Relaxed structures: F-43m SiGe(110) on P42/mnm SnO2(110)

3 cells of SiGe(110) on 3 of SnO2(110), with [1-1-2] along [1-10]; the film is strained by +0.4% and −0.8% in the plane and +0.3% along its normal. The learned potential PET-MAD placed the film on the substrate, for up to three pairs of terminations. DFT then relaxed up to 6 Å on each side of the interface, with the rest of the substrate held and the rest of the film rigid, and the same atoms of each slab alone.

The interface (Ge36H6O72Si36Sn36), relaxed in r2SCAN+rVV10:
186
Lattice="0 6.7203 0 -9.6145 0 0 0 0 57.6" pbc="T T F"
O -6.411 0 6.98
O -3.206 0 6.98
O -0.001 0 6.98
Sn -8.012 6.716 8.145
Sn -4.808 6.716 8.145
Sn -1.603 6.716 8.145
O -8.012 2.111 8.153
O -4.807 2.111 8.153
O -1.602 2.111 8.153
O -8.013 4.6 8.15
O -4.808 4.6 8.15
O -1.603 4.6 8.15
Sn -6.411 3.356 8.416
Sn -3.206 3.356 8.416
Sn -0.001 3.356 8.416
O -9.613 6.716 9.593
O -6.408 6.716 9.593
O -3.203 6.716 9.593
O -6.41 3.359 10.409
O -3.205 3.359 10.409
O -0.001 3.359 10.409
Sn -6.41 6.718 11.639
Sn -3.205 6.718 11.639
Sn 0 6.718 11.639
O -8.012 1.313 11.686
O -4.807 1.313 11.686
O -1.602 1.313 11.686
Sn -8.012 3.358 11.729
Sn -4.808 3.358 11.729
Sn -1.603 3.358 11.729
O -8.012 5.403 11.687
O -4.807 5.403 11.687
O -1.603 5.403 11.687
O -6.41 3.36 12.985
O -3.205 3.36 12.985
O 0 3.36 12.985
O -6.41 0 13.733
O -3.205 0 13.733
O 0 0 13.733
Sn -8.012 0 15.039
Sn -4.807 0 15.039
Sn -1.602 0 15.039
O -8.012 2.054 15.039
O -4.807 2.054 15.039
O -1.602 2.054 15.039
Sn -6.41 3.36 15.039
Sn -3.205 3.36 15.039
Sn 0 3.36 15.039
O -8.012 4.666 15.039
O -4.807 4.666 15.039
O -1.602 4.666 15.039
O -6.41 0 16.345
O -3.205 0 16.345
O 0 0 16.345
O -6.41 3.36 17.093
O -3.205 3.36 17.093
O 0 3.36 17.093
Sn -6.41 0 18.399
Sn -3.205 0 18.399
Sn 0 0 18.399
O -8.012 1.306 18.399
O -4.807 1.306 18.399
O -1.602 1.306 18.399
Sn -8.012 3.36 18.399
Sn -4.807 3.36 18.399
Sn -1.602 3.36 18.399
O -8.012 5.414 18.399
O -4.807 5.414 18.399
O -1.602 5.414 18.399
O -6.41 3.36 19.705
O -3.205 3.36 19.705
O 0 3.36 19.705
O -6.41 0 20.453
O -3.205 0 20.453
O 0 0 20.453
O -4.808 2.058 21.736
Sn -6.402 3.367 21.724
Sn -3.206 3.351 21.743
Sn -0.002 3.365 21.723
O -8.011 4.663 21.748
Sn -8.015 0 21.792
Sn -4.812 0.004 21.772
O -8.01 2.061 21.778
O -1.6 2.058 21.761
O -4.793 4.666 21.762
O -1.614 4.66 21.764
Sn -1.598 6.718 21.778
O -3.209 0.04 23.073
O -6.408 6.708 23.096
O -0.004 6.707 23.099
O -3.209 3.311 23.819
O -6.371 3.383 23.756
O -0.005 3.375 23.762
Sn -7.983 3.301 24.945
O -4.849 1.406 25.024
Sn -1.593 3.354 25.03
O -1.647 5.381 24.997
Sn -3.219 0.1 25.131
O -8.036 1.271 25.079
O -1.564 1.33 25.104
Sn -4.8 3.413 25.085
O -8.016 5.33 25.07
O -4.782 5.419 25.06
Sn -0.011 6.64 25.212
Sn -6.426 6.686 25.193
O -9.572 3.03 26.334
O -6.424 3.443 26.377
O -3.098 3.654 26.558
Ge -3.663 0.228 27.782
Si -6.056 0.401 27.782
Si -2.766 4.737 27.85
Ge -0.427 5.477 27.847
Ge -6.847 2.656 28.017
Si -9.191 3.247 27.958
Si -2.815 1.49 29.698
Ge -0.442 1.836 29.751
Ge -3.591 3.742 29.824
Si -5.977 3.901 29.839
Ge -6.86 6.123 29.786
Si -9.242 6.328 29.875
Si -6.014 0.528 31.726
Ge -3.613 0.495 31.727
Si -2.81 4.971 31.736
Ge -6.838 2.771 31.755
Si -9.243 2.854 31.751
Ge -0.431 5.09 31.755
Si -2.817 1.663 33.7
Ge -0.42 1.671 33.7
Si -6.022 3.904 33.7
Ge -3.624 3.911 33.7
Si -9.227 6.144 33.7
Ge -6.829 6.151 33.7
Si -6.022 0.543 35.661
Ge -3.624 0.551 35.662
Si -9.227 2.784 35.661
Ge -6.829 2.791 35.662
Si -2.817 5.024 35.661
Ge -0.42 5.031 35.662
Si -2.817 1.663 37.623
Ge -0.42 1.671 37.623
Si -6.022 3.904 37.623
Ge -3.624 3.911 37.623
Si -9.227 6.144 37.623
Ge -6.829 6.151 37.623
Si -6.022 0.543 39.585
Ge -3.624 0.551 39.585
Si -9.227 2.784 39.585
Ge -6.829 2.791 39.585
Si -2.817 5.024 39.585
Ge -0.42 5.031 39.585
Si -2.817 1.663 41.546
Ge -0.42 1.671 41.546
Si -6.022 3.904 41.546
Ge -3.624 3.911 41.546
Si -9.227 6.144 41.546
Ge -6.829 6.151 41.546
Si -6.022 0.543 43.508
Ge -3.624 0.551 43.508
Si -9.227 2.784 43.508
Ge -6.829 2.791 43.508
Si -2.817 5.024 43.508
Ge -0.42 5.031 43.508
Si -2.815 1.664 45.468
Ge -0.416 1.671 45.467
Si -6.02 3.904 45.468
Ge -3.621 3.911 45.467
Si -9.225 6.144 45.468
Ge -6.826 6.151 45.467
Si -6.016 0.546 47.426
Ge -3.619 0.551 47.425
Si -9.221 2.787 47.426
Ge -6.824 2.791 47.425
Si -2.812 5.027 47.426
Ge -0.415 5.031 47.425
Si -2.806 1.674 49.367
Ge -0.429 1.657 49.352
Si -6.011 3.914 49.367
Ge -3.634 3.898 49.352
Ge -6.838 6.138 49.352
Si -9.216 6.154 49.367
H -6.333 0.158 50.602
H -3.31 0.949 50.572
H -9.538 2.398 50.602
H -6.515 3.189 50.572
H -3.128 4.638 50.602
H -0.105 5.429 50.572

The strained slab of F-43m SiGe(110) alone (Ge36H6Si36), relaxed in r2SCAN+rVV10:
78
Lattice="0 6.7203 0 -9.6145 0 0 0 0 38.4" pbc="T T F"
Ge -3.531 0.759 7.673
Ge -6.736 2.998 7.673
Ge -0.326 5.238 7.673
Si -5.806 0.927 8.444
Si -9.011 3.168 8.444
Si -2.601 5.408 8.444
Si -2.831 1.631 9.859
Ge -0.434 1.648 9.926
Si -6.035 3.871 9.858
Ge -3.639 3.889 9.926
Si -9.24 6.111 9.859
Ge -6.843 6.129 9.926
Si -6.019 0.553 11.892
Ge -3.618 0.567 11.868
Si -9.223 2.792 11.892
Ge -6.822 2.807 11.867
Si -2.813 5.033 11.893
Ge -0.412 5.046 11.868
Si -2.82 1.665 13.848
Ge -0.422 1.672 13.848
Si -6.025 3.905 13.848
Ge -3.627 3.912 13.848
Si -9.23 6.145 13.848
Ge -6.832 6.152 13.848
Si -6.025 0.545 15.809
Ge -3.627 0.552 15.809
Si -9.23 2.785 15.809
Ge -6.832 2.792 15.809
Si -2.82 5.025 15.809
Ge -0.422 5.032 15.809
Si -2.82 1.665 17.771
Ge -0.422 1.672 17.771
Si -6.025 3.905 17.771
Ge -3.627 3.912 17.771
Si -9.23 6.145 17.771
Ge -6.832 6.152 17.771
Si -6.025 0.545 19.732
Ge -3.627 0.552 19.733
Si -9.23 2.785 19.732
Ge -6.832 2.792 19.733
Si -2.82 5.025 19.732
Ge -0.422 5.032 19.733
Si -2.82 1.665 21.694
Ge -0.422 1.672 21.694
Si -6.025 3.905 21.694
Ge -3.627 3.912 21.694
Si -9.23 6.145 21.694
Ge -6.832 6.152 21.694
Si -6.025 0.545 23.655
Ge -3.627 0.552 23.656
Si -9.23 2.785 23.655
Ge -6.832 2.792 23.656
Si -2.82 5.025 23.655
Ge -0.422 5.032 23.656
Si -2.818 1.665 25.615
Ge -0.419 1.672 25.614
Si -6.023 3.905 25.615
Ge -3.624 3.912 25.614
Si -9.227 6.146 25.615
Ge -6.829 6.152 25.614
Si -6.019 0.548 27.574
Ge -3.622 0.552 27.573
Si -9.224 2.788 27.574
Ge -6.827 2.793 27.573
Si -2.814 5.028 27.574
Ge -0.417 5.033 27.573
Si -2.809 1.676 29.515
Ge -0.431 1.659 29.5
Si -6.013 3.916 29.515
Ge -3.636 3.899 29.5
Ge -6.841 6.139 29.5
Si -9.218 6.156 29.515
H -6.336 0.159 30.75
H -3.312 0.95 30.719
H -9.541 2.4 30.75
H -6.517 3.191 30.719
H -3.131 4.64 30.75
H -0.107 5.431 30.719
